Relaxed point defects in Sc6V24C25 (P4/m)

Each is one defect in a periodic cell, named by the atoms that it adds and removes. Nearby atoms may have rearranged, and its site needn't be the most stable one. Unless it was free, the lattice is the bulk crystal's, which may come from another functional.

One interstitial H atom (C25HSc6V24), relaxed in r2SCAN with the lattice free:
56
Lattice="6.7824 0 0 0 6.7824 0 0 0 12.3329" pbc="T T T"
V 4.159 1.181 2.039
V 1.171 2.621 2.039
V 5.599 4.168 2.039
V 2.611 5.608 2.039
C 2.103 0.719 2.062
C 6.061 2.113 2.062
C 0.709 4.676 2.062
C 4.667 6.071 2.062
Sc 6.776 0.004 2.152
V 2.226 0.81 4.103
C 4.109 1.295 4.111
V 5.969 2.235 4.103
C 1.285 2.671 4.111
Sc 3.385 3.395 4.056
C 5.485 4.119 4.111
V 0.8 4.554 4.103
C 2.661 5.495 4.111
V 4.544 5.979 4.103
Sc 6.776 0.004 6.163
C 2.096 0.713 6.163
V 4.195 1.171 6.163
C 6.067 2.106 6.163
V 1.161 2.585 6.163
H 3.385 3.395 6.163
V 5.609 4.205 6.163
C 0.703 4.683 6.163
V 2.575 5.619 6.163
C 4.674 6.077 6.163
V 2.226 0.81 8.222
C 4.109 1.295 8.214
V 5.969 2.235 8.222
C 1.285 2.671 8.214
C 5.485 4.119 8.214
V 0.8 4.554 8.222
C 2.661 5.495 8.214
V 4.544 5.979 8.222
Sc 3.385 3.395 8.269
Sc 6.776 0.004 10.174
C 2.103 0.719 10.263
V 4.159 1.181 10.286
C 6.061 2.113 10.263
V 1.171 2.621 10.286
V 5.599 4.168 10.286
C 0.709 4.676 10.263
V 2.611 5.608 10.286
C 4.667 6.071 10.263
C 6.776 0.004 12.329
V 2.027 0.743 12.329
C 4.079 1.287 12.329
V 6.037 2.037 12.329
C 1.277 2.701 12.329
Sc 3.385 3.395 12.329
C 5.493 4.089 12.329
V 0.733 4.752 12.329
C 2.691 5.503 12.329
V 4.743 6.047 12.329
